Relaxed point defects in Cu3Ga3Te4Se2 (C2)

Each is one defect in a periodic cell, named by the atoms that it adds and removes. Nearby atoms may have rearranged, and its site needn't be the most stable one. Unless it was free, the lattice is the bulk crystal's, which may come from another functional.

Se in place of one Ga atom (Cu24Ga23Se17Te32, charge +1), relaxed in r2SCAN+rVV10:
96
Lattice="0 -11.7493 0 1.902 -5.8747 -11.565 17.691 2.9373 0.0205" pbc="T T T"
Se 1.902 -10.299 -11.558
Cu 12.301 -11.644 -11.232
Cu 12.272 -5.792 -11.204
Te 4.691 -13.222 -11.034
Te 4.675 -7.345 -11.021
Ga 15.06 -14.741 -10.772
Ga 15.055 -8.855 -10.766
Te 7.672 -16.135 -10.654
Te 7.638 -10.236 -10.577
Ga 18.015 -11.787 -10.33
Ga 18.019 -5.904 -10.317
Te 10.601 -13.234 -10.238
Te 10.538 -7.361 -10.205
Cu 2.908 -11.774 -9.925
Cu 2.906 -5.876 -9.91
Se 13.444 -10.308 -9.608
Se 13.449 -4.443 -9.611
Cu 6.015 -14.678 -9.425
Cu 5.957 -8.76 -9.333
Te 16.293 -13.236 -9.023
Te 16.302 -7.364 -9.015
Ga 8.826 -11.898 -8.887
Ga 8.785 -5.968 -8.863
Se 19.105 -10.313 -8.66
Se 19.098 -4.413 -8.662
Ga 11.779 -8.9 -8.483
Ga 11.792 -3.024 -8.491
Te 4.136 -10.214 -8.368
Te 4.258 -4.412 -8.321
Cu 14.567 -11.687 -7.982
Cu 14.572 -5.818 -7.98
Se 7.295 -13.443 -7.879
Se 7.1 -7.361 -7.731
Cu 17.627 -8.832 -7.416
Cu 17.617 -2.939 -7.408
Te 10.01 -10.305 -7.162
Te 10.07 -4.463 -7.151
Ga 2.504 -14.724 -7.038
Ga 2.443 -8.791 -6.974
Te 12.914 -13.172 -6.725
Te 12.929 -7.314 -6.723
Ga 5.486 -5.913 -6.566
Se 5.409 -11.744 -6.47
Te 15.87 -10.293 -6.298
Te 15.854 -4.404 -6.298
Cu 8.354 -2.903 -6.16
Cu 8.293 -8.723 -6.144
Se 18.614 -7.354 -5.757
Se 0.964 -4.427 -5.782
Cu 11.303 -11.658 -5.437
Cu 11.33 -5.82 -5.413
Te 3.734 -7.336 -5.244
Te 3.57 -13.254 -5.128
Ga 14.116 -8.876 -4.987
Ga 14.103 -2.985 -4.984
Te 6.685 -4.343 -4.838
Te 6.713 -10.083 -4.685
Ga 17.048 -5.902 -4.538
Ga 17.074 -0.045 -4.547
Te 9.565 -7.361 -4.41
Te 9.575 -1.481 -4.436
Cu 1.868 -11.731 -4.062
Cu 1.943 -5.908 -4.122
Se 12.493 -10.324 -3.839
Se 12.481 -4.436 -3.829
Cu 5.003 -2.887 -3.579
Cu 4.985 -8.698 -3.488
Te 15.341 -7.366 -3.237
Te 15.361 -1.498 -3.233
Ga 7.814 -5.943 -3.066
Ga 7.83 -11.87 -3.048
Se 18.153 -4.445 -2.872
Se 18.125 1.418 -2.842
Ga 10.844 -8.906 -2.712
Ga 10.829 -3.009 -2.708
Te 3.277 -10.302 -2.5
Te 3.28 -4.437 -2.526
Cu 13.624 -5.8 -2.212
Cu 13.632 0.06 -2.213
Se 6.162 -7.341 -1.903
Se 6.149 -1.525 -1.948
Cu 16.661 -8.817 -1.622
Cu 16.683 -2.961 -1.621
Te 9.086 -10.298 -1.369
Te 9.077 -4.409 -1.365
Ga 1.549 -8.832 -1.213
Ga 1.561 -2.971 -1.214
Te 11.984 -7.301 -0.962
Te 11.975 -1.415 -0.951
Ga 4.539 -5.899 -0.755
Ga 4.545 -0.073 -0.783
Te 14.904 -4.408 -0.513
Te 14.91 1.458 -0.514
Cu 7.38 -8.724 -0.355
Cu 7.338 -2.866 -0.34
Se 17.686 -7.357 0.022

Te in place of one Cu atom (Cu23Ga24Se16Te33, charge +3), loosely relaxed in r2SCAN+rVV10:
96
Lattice="0 -11.7493 0 1.902 -5.8747 -11.565 17.691 2.9373 0.0205" pbc="T T T"
Te 4.53 -13.102 -11.249
Cu 12.282 -11.666 -11.211
Cu 12.29 -5.783 -11.214
Te 4.682 -7.402 -11.057
Ga 15.057 -14.741 -10.771
Ga 15.059 -8.868 -10.764
Te 7.819 -4.566 -10.811
Te 7.656 -10.193 -10.576
Ga 17.963 -11.784 -10.337
Ga 17.965 -5.934 -10.339
Te 10.554 -13.235 -10.201
Te 10.584 -7.372 -10.214
Cu 2.805 -6.029 -10.046
Cu 2.864 -11.744 -9.891
Se 13.451 -10.322 -9.612
Se 13.442 -4.438 -9.61
Cu 5.963 -8.763 -9.335
Te 5.878 -14.577 -9.174
Te 16.288 -13.251 -9.011
Te 16.28 -7.381 -9.003
Ga 8.937 -11.716 -8.865
Ga 8.858 -6.036 -8.799
Se 19.087 -10.317 -8.675
Se 19.059 -4.471 -8.661
Ga 11.86 -8.863 -8.475
Ga 11.807 -3.018 -8.479
Te 4.229 -10.297 -8.304
Te 3.974 -4.703 -8.216
Cu 14.568 -11.696 -7.987
Cu 14.585 -5.791 -7.99
Se 7.13 -7.409 -7.738
Se 7.342 -12.914 -7.391
Cu 17.61 -8.844 -7.417
Cu 17.622 -2.945 -7.409
Te 10.102 -10.219 -7.112
Te 10.026 -4.4 -7.147
Ga 2.399 -14.659 -6.967
Ga 2.465 -8.864 -7.015
Te 12.92 -13.17 -6.72
Te 12.945 -7.26 -6.712
Ga 5.574 -6.022 -6.482
Ga 5.43 -11.652 -6.438
Te 15.84 -10.287 -6.301
Te 15.859 -4.395 -6.305
Cu 8.324 -8.715 -6.111
Cu 8.344 -2.868 -6.049
Se 18.622 -7.387 -5.771
Se 18.607 -1.486 -5.741
Cu 11.339 -11.651 -5.416
Cu 11.323 -5.766 -5.431
Te 3.702 -7.364 -5.258
Te 3.74 -13.243 -5.25
Ga 14.102 -8.857 -4.984
Ga 14.104 -2.99 -4.981
Te 6.687 -4.35 -4.817
Te 6.693 -10.139 -4.745
Ga 17.028 -5.937 -4.581
Ga 17.021 -0.028 -4.535
Te 9.61 -7.338 -4.416
Te 9.627 -1.466 -4.379
Cu 1.94 -11.802 -4.152
Cu 1.93 -5.916 -4.139
Se 12.491 -10.307 -3.817
Se 12.488 -4.433 -3.826
Cu 5.003 -2.917 -3.56
Cu 4.997 -8.708 -3.526
Te 15.343 -7.378 -3.231
Te 15.336 -1.501 -3.227
Ga 7.839 -11.831 -3.072
Ga 7.879 -5.947 -3.065
Se 18.123 -4.455 -2.909
Se 18.15 1.423 -2.877
Ga 10.853 -8.875 -2.698
Ga 10.859 -3.019 -2.672
Te 3.281 -10.314 -2.572
Te 3.264 -4.461 -2.528
Cu 13.622 -5.815 -2.219
Cu 13.621 0.063 -2.209
Se 6.183 -1.548 -1.98
Se 6.181 -7.352 -1.948
Cu 16.665 -8.858 -1.645
Cu 16.662 -2.971 -1.646
Te 9.098 -10.292 -1.362
Ga 1.446 -8.959 -1.343
Te 9.089 -4.409 -1.347
Ga 1.514 -2.998 -1.243
Te 11.983 -7.289 -0.942
Te 11.987 -1.414 -0.933
Ga 4.477 -0.168 -0.906
Ga 4.657 -5.851 -0.806
Te 14.895 -4.409 -0.53
Te 14.897 1.458 -0.521
Cu 7.386 -8.699 -0.38
Cu 7.366 -2.854 -0.352
Se 17.636 -7.378 0.015
Se 17.656 -1.502 0.016

Te in place of one Cu atom (Cu23Ga24Se16Te33, charge +1), loosely relaxed in r2SCAN+rVV10:
96
Lattice="0 -11.7493 0 1.902 -5.8747 -11.565 17.691 2.9373 0.0205" pbc="T T T"
Cu 12.249 -11.691 -11.237
Cu 12.261 -5.761 -11.215
Te 4.72 -13.196 -11.077
Te 4.711 -7.272 -11.061
Ga 15.041 -14.761 -10.78
Ga 14.946 -8.897 -10.81
Te 7.669 -16.146 -10.639
Te 7.656 -10.214 -10.608
Ga 17.951 -11.669 -10.368
Ga 17.975 -6.169 -10.424
Te 10.534 -13.242 -10.206
Te 10.551 -7.342 -10.205
Cu 2.939 -11.804 -9.896
Se 13.367 -10.331 -9.619
Se 13.447 -4.448 -9.6
Cu 6.076 -14.582 -9.449
Cu 5.975 -8.718 -9.413
Te 2.038 -5.849 -9.231
Te 16.189 -13.131 -9.081
Te 16.197 -7.473 -9.045
Ga 8.799 -11.829 -8.867
Ga 8.803 -5.961 -8.854
Se 19.107 -10.296 -8.661
Ga 11.777 -8.866 -8.48
Ga 11.787 -3.021 -8.491
Te 4.307 -10.33 -8.336
Te 4.331 -4.339 -8.264
Se 18.624 -5.151 -8.25
Cu 14.483 -11.645 -7.957
Cu 14.615 -5.784 -7.954
Se 7.138 -7.404 -7.757
Se 7.132 -13.274 -7.739
Cu 17.739 -2.677 -7.528
Cu 17.603 -8.852 -7.408
Te 10.036 -10.283 -7.146
Te 10.035 -4.417 -7.147
Ga 2.512 -14.634 -6.968
Ga 2.603 -9.131 -6.817
Te 12.892 -13.179 -6.712
Te 12.94 -7.275 -6.721
Ga 5.544 -11.806 -6.574
Ga 5.547 -6.01 -6.549
Te 15.838 -10.292 -6.282
Te 15.914 -4.307 -6.321
Cu 8.311 -8.727 -6.137
Cu 8.31 -2.863 -6.133
Se 0.939 -10.477 -5.659
Se 0.973 -4.335 -5.732
Cu 11.314 -11.642 -5.414
Cu 11.316 -5.787 -5.433
Te 3.718 -7.352 -5.267
Te 3.782 -13.19 -5.233
Ga 14.103 -8.851 -4.978
Ga 14.104 -2.992 -4.984
Te 6.705 -10.228 -4.833
Te 6.692 -4.376 -4.847
Ga 17.089 -5.91 -4.598
Ga 17.069 0.015 -4.498
Te 9.593 -7.355 -4.429
Te 9.587 -1.476 -4.434
Cu 1.978 -5.863 -4.135
Cu 1.991 -11.852 -3.996
Se 12.5 -10.305 -3.815
Se 12.479 -4.435 -3.837
Cu 5.051 -8.733 -3.586
Cu 5.059 -2.889 -3.579
Te 15.354 -7.335 -3.254
Te 15.343 -1.467 -3.241
Ga 7.85 -11.832 -3.083
Ga 7.846 -5.962 -3.078
Se 0.486 -7.354 -2.963
Se 0.466 -1.521 -2.819
Ga 10.834 -8.888 -2.713
Ga 10.834 -3.002 -2.718
Te 3.355 -10.304 -2.527
Te 3.322 -4.414 -2.529
Cu 13.612 -5.805 -2.222
Cu 13.657 0.105 -2.176
Se 6.178 -7.367 -1.958
Se 6.217 -1.525 -1.978
Cu 16.696 -2.957 -1.703
Cu 16.687 -8.771 -1.64
Te 9.075 -10.276 -1.373
Te 9.089 -4.411 -1.377
Ga 1.639 -8.767 -1.316
Ga 1.622 -2.964 -1.18
Te 11.981 -7.306 -0.958
Te 11.955 -1.384 -0.967
Ga 4.592 -5.897 -0.796
Ga 4.6 -0.111 -0.814
Te 14.864 -4.341 -0.571
Te 14.985 1.473 -0.463
Cu 7.346 -8.719 -0.357
Cu 7.375 -2.851 -0.346
Se 17.639 -7.153 -0.105
Se 0.066 -4.515 -0.043

Te in place of one Ga atom (Cu24Ga23Se16Te33, charge +1), relaxed in r2SCAN+rVV10:
96
Lattice="0 -11.7493 0 1.902 -5.8747 -11.565 17.691 2.9373 0.0205" pbc="T T T"
Se 19.572 -13.259 -11.511
Cu 12.266 -11.656 -11.206
Cu 12.245 -5.766 -11.194
Te 4.715 -13.225 -11.059
Te 4.697 -7.353 -11.027
Ga 15.071 -14.714 -10.756
Ga 15.026 -8.864 -10.779
Te 7.639 -16.107 -10.6
Te 7.646 -10.225 -10.593
Ga 17.987 -11.726 -10.398
Ga 18.016 -5.897 -10.34
Te 10.535 -13.219 -10.198
Te 10.534 -7.345 -10.181
Cu 2.997 -11.637 -10.103
Cu 2.927 -5.915 -9.894
Se 13.435 -10.318 -9.599
Se 13.434 -4.409 -9.615
Cu 6.007 -14.599 -9.35
Cu 5.989 -8.762 -9.339
Te 16.343 -13.219 -9.008
Se 19.035 -9.997 -8.999
Te 16.26 -7.331 -9.049
Ga 8.797 -11.824 -8.851
Ga 8.782 -5.96 -8.834
Se 19.112 -4.449 -8.65
Ga 11.78 -8.901 -8.477
Ga 11.781 -3.003 -8.484
Te 4.347 -4.477 -8.365
Te 4.239 -10.298 -8.328
Cu 14.585 -11.69 -7.985
Cu 14.527 -5.807 -7.999
Se 7.137 -13.245 -7.72
Se 7.122 -7.39 -7.721
Cu 17.603 -8.795 -7.467
Cu 17.594 -3.004 -7.4
Te 10.023 -10.288 -7.13
Te 10.03 -4.406 -7.141
Te 2.247 -14.728 -6.983
Ga 2.512 -8.851 -7.005
Te 12.92 -13.159 -6.729
Te 12.919 -7.312 -6.721
Ga 5.55 -11.756 -6.603
Ga 5.533 -5.957 -6.522
Te 15.905 -10.308 -6.303
Te 15.819 -4.449 -6.287
Cu 8.305 -8.722 -6.114
Cu 8.311 -2.846 -6.119
Se 18.64 -7.376 -5.779
Se 18.445 -1.842 -5.462
Cu 11.313 -11.664 -5.423
Cu 11.306 -5.8 -5.441
Te 3.845 -13.155 -5.152
Te 3.736 -7.355 -5.246
Ga 14.122 -8.885 -4.995
Ga 14.081 -2.988 -4.988
Te 6.688 -10.223 -4.81
Te 6.705 -4.355 -4.819
Ga 17.07 -5.935 -4.537
Ga 17.01 -0.09 -4.489
Te 9.586 -7.354 -4.403
Te 9.581 -1.472 -4.407
Cu 1.985 -11.755 -4.139
Cu 1.998 -6.046 -3.923
Se 12.482 -10.311 -3.83
Se 12.462 -4.438 -3.849
Cu 5.034 -8.749 -3.556
Cu 5.069 -2.906 -3.515
Te 15.343 -7.385 -3.237
Te 15.268 -1.498 -3.198
Ga 7.832 -11.832 -3.059
Ga 7.843 -5.959 -3.055
Se 18.164 1.446 -2.912
Se 18.117 -4.524 -2.792
Ga 10.834 -8.895 -2.692
Ga 10.83 -3.015 -2.7
Te 3.301 -10.3 -2.519
Te 3.31 -4.428 -2.492
Cu 13.588 -5.834 -2.253
Cu 13.574 0.081 -2.178
Se 6.17 -7.372 -1.95
Se 6.172 -1.493 -1.915
Cu 16.686 -8.838 -1.634
Cu 16.643 -2.963 -1.642
Te 9.063 -10.28 -1.353
Te 9.078 -4.406 -1.353
Ga 1.563 -2.922 -1.257
Ga 1.551 -8.899 -1.179
Te 11.965 -7.291 -0.938
Te 11.933 -1.41 -0.93
Ga 4.582 -5.924 -0.769
Ga 4.541 -0.047 -0.773
Te 14.84 -4.403 -0.58
Te 14.9 1.477 -0.519
Cu 7.341 -8.712 -0.339
Cu 7.359 -2.849 -0.327
Se 17.667 -1.418 -0.075

Cu in place of one Se atom (Cu25Ga24Se15Te32, charge +1), relaxed in r2SCAN+rVV10:
96
Lattice="0 -11.7493 0 1.902 -5.8747 -11.565 17.691 2.9373 0.0205" pbc="T T T"
Cu 12.244 -11.653 -11.214
Cu 12.281 -5.794 -11.214
Te 4.622 -13.263 -11.086
Te 4.626 -7.286 -11.1
Ga 15.087 -8.904 -10.76
Ga 15.041 -14.683 -10.728
Te 7.617 -16.087 -10.606
Te 7.577 -10.208 -10.616
Ga 18.226 -11.968 -10.369
Ga 18.039 -5.958 -10.317
Te 10.511 -13.204 -10.193
Te 10.537 -7.342 -10.185
Cu 2.905 -11.818 -9.885
Cu 2.932 -6.064 -9.72
Se 13.417 -10.305 -9.606
Se 13.434 -4.424 -9.608
Cu 5.95 -14.587 -9.377
Cu 5.919 -8.696 -9.374
Te 16.305 -13.204 -9
Te 16.28 -7.365 -9.013
Ga 8.75 -11.802 -8.856
Ga 8.769 -5.942 -8.86
Se 19.083 -10.342 -8.654
Se 19.034 -4.476 -8.601
Ga 11.775 -8.878 -8.459
Ga 11.767 -3.003 -8.488
Te 4.226 -10.291 -8.333
Te 4.207 -4.391 -8.341
Cu 14.559 -11.654 -7.982
Cu 14.553 -5.806 -7.982
Se 7.097 -13.237 -7.737
Se 7.092 -7.359 -7.742
Cu 17.612 -8.819 -7.415
Cu 17.549 -2.953 -7.396
Te 9.998 -10.272 -7.126
Te 10.018 -4.405 -7.136
Ga 2.486 -14.693 -7.004
Ga 2.517 -8.867 -6.976
Te 12.937 -13.166 -6.727
Te 12.922 -7.282 -6.697
Ga 5.483 -11.788 -6.588
Ga 5.483 -5.905 -6.588
Te 15.86 -10.276 -6.281
Te 15.831 -4.423 -6.27
Cu 8.26 -8.705 -6.122
Cu 8.293 -2.827 -6.134
Se 0.95 -10.312 -5.775
Se 0.951 -4.449 -5.794
Cu 11.33 -11.644 -5.434
Cu 11.299 -5.778 -5.407
Te 3.755 -13.227 -5.264
Te 3.735 -7.328 -5.258
Ga 14.123 -8.843 -4.95
Ga 14.103 -2.976 -4.952
Te 6.658 -10.23 -4.818
Te 6.675 -4.339 -4.84
Ga 17.075 -0.073 -4.573
Ga 17.117 -5.876 -4.531
Te 9.568 -7.347 -4.404
Te 9.598 -1.465 -4.42
Cu 2.029 -11.753 -4.148
Cu 1.979 -5.877 -4.128
Se 12.501 -10.3 -3.811
Se 12.482 -4.428 -3.807
Cu 5.04 -8.714 -3.569
Cu 5.04 -2.867 -3.56
Te 15.38 -7.311 -3.2
Te 15.365 -1.484 -3.207
Ga 7.832 -11.824 -3.068
Ga 7.816 -5.937 -3.07
Se 0.552 -1.548 -2.958
Se 0.512 -7.385 -2.877
Ga 10.832 -8.882 -2.689
Ga 10.837 -2.993 -2.683
Te 3.287 -10.259 -2.547
Te 3.312 -4.424 -2.528
Cu 13.632 -5.769 -2.167
Cu 13.664 0.111 -2.176
Cu 16.634 -9.028 -1.855
Se 6.165 -7.365 -1.934
Se 6.161 -1.49 -1.936
Cu 16.674 -3.007 -1.639
Te 9.079 -10.285 -1.35
Te 9.061 -4.389 -1.359
Ga 1.393 -8.995 -1.176
Ga 1.553 -3.016 -1.229
Te 11.968 -7.272 -0.941
Te 12.02 -1.413 -0.927
Ga 4.513 -5.952 -0.778
Ga 4.551 0.001 -0.824
Te 14.974 -4.473 -0.445
Te 14.956 1.515 -0.448
Cu 7.346 -8.726 -0.339
Cu 7.329 -2.841 -0.323
Cu 0.011 -10.589 -0.024
Se -0.001 -4.458 0.001

Cu in place of one Se atom (Cu25Ga24Se15Te32, charge -1), relaxed in r2SCAN+rVV10:
96
Lattice="0 -11.7493 0 1.902 -5.8747 -11.565 17.691 2.9373 0.0205" pbc="T T T"
Se 1.9 -10.348 -11.562
Te 4.519 -13.398 -11.209
Cu 12.265 -11.652 -11.205
Cu 12.288 -5.82 -11.227
Te 4.482 -7.175 -11.053
Ga 15.194 -8.97 -10.795
Ga 15.09 -14.694 -10.725
Te 7.601 -16.08 -10.621
Te 7.521 -10.219 -10.631
Ga 18.051 -5.932 -10.337
Te 10.508 -13.189 -10.192
Te 10.514 -7.341 -10.204
Ga 18.374 -12.26 -10.087
Cu 2.938 -11.889 -9.908
Se 13.44 -10.283 -9.619
Cu 2.745 -5.864 -9.609
Se 13.425 -4.42 -9.638
Cu 5.928 -14.545 -9.434
Cu 5.851 -8.651 -9.417
Te 16.294 -7.354 -9.037
Te 16.171 -13.2 -8.918
Ga 8.732 -11.778 -8.867
Ga 8.759 -5.923 -8.875
Se 19.09 -10.333 -8.586
Ga 11.789 -8.866 -8.502
Se 19.026 -4.514 -8.549
Ga 11.776 -2.992 -8.491
Te 4.212 -10.309 -8.35
Te 4.255 -4.358 -8.292
Cu 14.548 -5.806 -8.016
Cu 14.461 -11.635 -7.924
Se 7.093 -13.235 -7.764
Se 7.087 -7.351 -7.77
Cu 17.605 -8.817 -7.404
Cu 17.554 -2.936 -7.399
Te 10.028 -10.256 -7.157
Te 10.023 -4.401 -7.145
Ga 2.522 -14.66 -6.969
Ga 2.508 -8.899 -6.955
Te 12.855 -13.163 -6.671
Te 12.907 -7.279 -6.72
Ga 5.494 -11.774 -6.596
Ga 5.487 -5.904 -6.581
Te 15.842 -10.28 -6.28
Te 15.795 -4.401 -6.3
Cu 8.313 -8.661 -6.168
Cu 8.284 -2.826 -6.149
Se 0.976 -4.447 -5.814
Se 18.617 -7.387 -5.73
Cu 11.268 -11.616 -5.382
Cu 11.316 -5.752 -5.394
Te 3.755 -7.333 -5.266
Te 3.795 -13.212 -5.237
Ga 14.106 -8.845 -4.972
Te 6.735 -10.222 -4.873
Ga 14.09 -2.969 -4.943
Te 6.683 -4.346 -4.826
Ga 17.07 -5.854 -4.571
Ga 17.086 -0.091 -4.586
Te 9.578 -7.327 -4.397
Te 9.551 -1.461 -4.395
Cu 2.035 -11.747 -4.141
Cu 1.989 -5.879 -4.139
Se 12.504 -10.299 -3.788
Se 12.49 -4.423 -3.768
Cu 5.141 -8.684 -3.618
Cu 5.04 -2.879 -3.53
Te 15.334 -7.304 -3.251
Te 15.379 -1.499 -3.193
Ga 7.788 -11.82 -3.049
Se 0.501 -7.387 -2.964
Ga 7.828 -5.921 -3.045
Se 0.569 -1.583 -2.995
Ga 10.835 -8.872 -2.682
Ga 10.851 -2.958 -2.671
Te 3.425 -10.255 -2.638
Te 3.298 -4.424 -2.501
Cu 13.666 -5.742 -2.107
Cu 13.735 0.155 -2.131
Cu 16.814 -8.841 -1.943
Se 6.18 -7.345 -1.925
Se 6.131 -1.485 -1.9
Cu 16.657 -3.072 -1.628
Ga 1.248 -9.281 -1.45
Te 9.081 -10.288 -1.354
Te 9.084 -4.373 -1.342
Ga 1.542 -2.997 -1.201
Te 11.982 -7.28 -0.929
Te 12.075 -1.414 -0.908
Ga 4.43 -6.023 -0.751
Ga 4.476 0.001 -0.816
Te 15.091 1.624 -0.483
Cu 7.352 -8.727 -0.336
Te 15.095 -4.611 -0.337
Cu 7.299 -2.87 -0.318
Cu 0.014 -10.616 -0.019

Cu in place of one Se atom (Cu25Ga24Se15Te32, charge -3), loosely relaxed in r2SCAN+rVV10:
96
Lattice="0 -11.7493 0 1.902 -5.8747 -11.565 17.691 2.9373 0.0205" pbc="T T T"
Cu 12.249 -11.629 -11.2
Cu 12.221 -5.786 -11.221
Te 4.675 -13.165 -11.064
Te 4.757 -7.417 -10.943
Ga 15.015 -14.721 -10.791
Ga 15.067 -8.844 -10.744
Te 7.783 -10.35 -10.64
Te 7.557 -15.973 -10.482
Ga 18.056 -11.774 -10.312
Ga 18.053 -5.846 -10.336
Te 10.486 -7.317 -10.17
Te 10.507 -13.166 -10.148
Cu 2.936 -11.676 -9.907
Cu 3.026 -5.844 -9.913
Se 13.421 -10.263 -9.598
Se 13.437 -4.454 -9.625
Cu 5.972 -9.096 -9.318
Cu 6.018 -14.197 -9.071
Te 16.261 -13.205 -9.051
Te 16.351 -7.341 -9.019
Cu 6.439 -11.749 -8.876
Ga 8.707 -5.937 -8.816
Se 1.451 -13.261 -8.676
Se 19.111 -4.324 -8.701
Ga 11.743 -3.017 -8.564
Ga 11.665 -8.935 -8.429
Te 4.301 -4.312 -8.285
Ga 8.551 -12.811 -8.145
Te 4.202 -10.449 -8.095
Cu 14.539 -11.662 -7.972
Cu 14.576 -5.832 -8.003
Se 7.078 -7.42 -7.731
Cu 17.673 -8.821 -7.406
Cu 17.573 -2.929 -7.448
Te 9.91 -10.376 -7.241
Ga 2.569 -8.765 -7.099
Te 9.993 -4.383 -7.114
Ga 2.52 -14.694 -6.91
Ga 6.205 -13.14 -6.753
Te 12.865 -13.158 -6.743
Te 12.893 -7.277 -6.741
Ga 5.538 -5.885 -6.56
Te 15.868 -10.262 -6.291
Te 15.823 -4.393 -6.311
Cu 8.261 -2.631 -6.216
Cu 8.227 -8.833 -6.095
Se 0.982 -10.239 -5.797
Se 18.601 -1.508 -5.774
Cu 11.252 -11.578 -5.458
Cu 11.269 -5.795 -5.417
Te 3.728 -13.153 -5.287
Te 3.768 -7.314 -5.263
Te 6.58 -10.498 -5.064
Ga 14.084 -8.831 -4.995
Ga 14.059 -2.962 -5.011
Te 6.737 -4.309 -4.804
Ga 17.089 -5.888 -4.584
Ga 17.089 -0.023 -4.533
Te 9.526 -7.381 -4.441
Te 9.598 -1.453 -4.359
Cu 1.943 -11.743 -4.125
Cu 1.983 -5.877 -4.148
Se 12.469 -10.287 -3.833
Se 12.464 -4.427 -3.821
Cu 5.095 -8.862 -3.694
Cu 4.999 -2.814 -3.588
Te 15.36 -7.337 -3.255
Te 15.331 -1.476 -3.253
Ga 7.763 -11.729 -3.146
Ga 7.764 -5.997 -3.061
Se 18.156 -4.413 -2.909
Se 0.476 -1.488 -2.871
Ga 10.773 -8.884 -2.717
Ga 10.793 -3.013 -2.678
Te 3.3 -4.404 -2.553
Te 3.301 -10.299 -2.516
Cu 13.623 -5.799 -2.201
Cu 13.597 0.075 -2.212
Se 6.121 -7.453 -1.969
Se 6.135 -1.414 -1.939
Cu 16.682 -8.802 -1.626
Cu 16.68 -2.926 -1.639
Te 9.029 -10.271 -1.36
Te 9.032 -4.406 -1.354
Ga 1.579 -8.799 -1.25
Ga 1.617 -2.941 -1.205
Te 11.939 -7.275 -0.968
Te 11.964 -1.417 -0.921
Ga 4.58 -5.879 -0.805
Ga 4.53 0.002 -0.696
Te 14.924 -4.397 -0.507
Te 14.888 1.492 -0.531
Cu 7.313 -2.768 -0.373
Cu 7.335 -8.7 -0.283
Se 0.035 -10.284 -0.005
Se 0.003 -4.38 -0.015

Cu in place of one Se atom (Cu25Ga24Se15Te32, charge -2, atomic moments summing to 0.7 μB), loosely relaxed in r2SCAN+rVV10:
96
Lattice="0 -11.7493 0 1.902 -5.8747 -11.565 17.691 2.9373 0.0205" pbc="T T T"
Cu 12.218 -11.644 -11.173
Cu 12.223 -5.788 -11.218
Te 4.685 -13.157 -11.079
Te 4.749 -7.418 -10.945
Ga 15.023 -14.725 -10.785
Ga 15.065 -8.846 -10.74
Te 7.778 -10.364 -10.63
Te 7.557 -15.965 -10.492
Ga 18.054 -11.775 -10.314
Ga 18.051 -5.853 -10.336
Te 10.488 -7.316 -10.154
Te 10.457 -13.185 -10.119
Cu 2.942 -11.679 -9.905
Cu 3.018 -5.846 -9.922
Se 13.415 -10.275 -9.595
Se 13.435 -4.456 -9.619
Cu 5.97 -9.083 -9.324
Cu 6.003 -14.201 -9.067
Te 16.265 -13.209 -9.045
Te 16.347 -7.343 -9.015
Cu 6.441 -11.733 -8.894
Ga 8.705 -5.928 -8.817
Se 1.456 -13.255 -8.682
Se 19.104 -4.322 -8.703
Ga 11.749 -3.024 -8.548
Ga 11.665 -8.952 -8.434
Te 4.305 -4.31 -8.305
Ga 8.581 -12.774 -8.115
Te 4.198 -10.434 -8.093
Cu 14.541 -11.667 -7.971
Cu 14.567 -5.838 -7.994
Se 7.074 -7.417 -7.741
Cu 17.675 -8.823 -7.406
Cu 17.575 -2.93 -7.436
Te 9.896 -10.381 -7.207
Ga 2.549 -8.757 -7.102
Te 9.988 -4.384 -7.102
Ga 2.524 -14.696 -6.93
Ga 6.204 -13.05 -6.803
Te 12.867 -13.16 -6.737
Te 12.882 -7.295 -6.74
Ga 5.534 -5.885 -6.579
Te 15.864 -10.259 -6.295
Te 15.824 -4.399 -6.305
Cu 8.238 -2.624 -6.248
Cu 8.2 -8.831 -6.098
Se 0.986 -10.243 -5.797
Se 18.614 -1.499 -5.778
Cu 11.251 -11.596 -5.44
Cu 11.269 -5.803 -5.409
Te 3.793 -13.168 -5.313
Te 3.77 -7.312 -5.274
Te 6.58 -10.518 -5.061
Ga 14.078 -8.841 -4.988
Ga 14.059 -2.968 -5.002
Te 6.725 -4.281 -4.832
Ga 17.086 -5.895 -4.573
Ga 17.088 -0.021 -4.541
Te 9.524 -7.392 -4.447
Te 9.594 -1.471 -4.345
Cu 1.977 -5.889 -4.155
Cu 1.986 -11.74 -4.143
Se 12.462 -10.293 -3.821
Se 12.463 -4.436 -3.81
Cu 5.097 -8.848 -3.701
Cu 4.992 -2.822 -3.567
Te 15.336 -1.476 -3.251
Te 15.353 -7.345 -3.247
Ga 7.764 -11.751 -3.132
Ga 7.809 -5.963 -3.082
Se 18.156 -4.414 -2.904
Se 0.508 -1.481 -2.902
Ga 10.77 -8.89 -2.705
Ga 10.81 -3.014 -2.66
Te 3.291 -4.407 -2.562
Te 3.318 -10.292 -2.519
Cu 13.612 -5.811 -2.188
Cu 13.607 0.076 -2.207
Se 6.148 -7.419 -2.011
Se 6.126 -1.424 -1.921
Cu 16.701 -8.813 -1.642
Cu 16.677 -2.931 -1.634
Te 9.019 -10.278 -1.353
Ga 1.578 -8.807 -1.254
Te 9.03 -4.403 -1.337
Ga 1.613 -2.938 -1.211
Te 11.915 -7.276 -0.944
Te 11.97 -1.41 -0.916
Ga 4.587 -5.879 -0.828
Ga 4.52 0.001 -0.691
Te 14.917 -4.4 -0.506
Te 14.902 1.494 -0.532
Cu 7.324 -2.757 -0.355
Cu 7.324 -8.689 -0.309
Se 0.035 -10.284 -0.012
Se 0.008 -4.38 -0.018
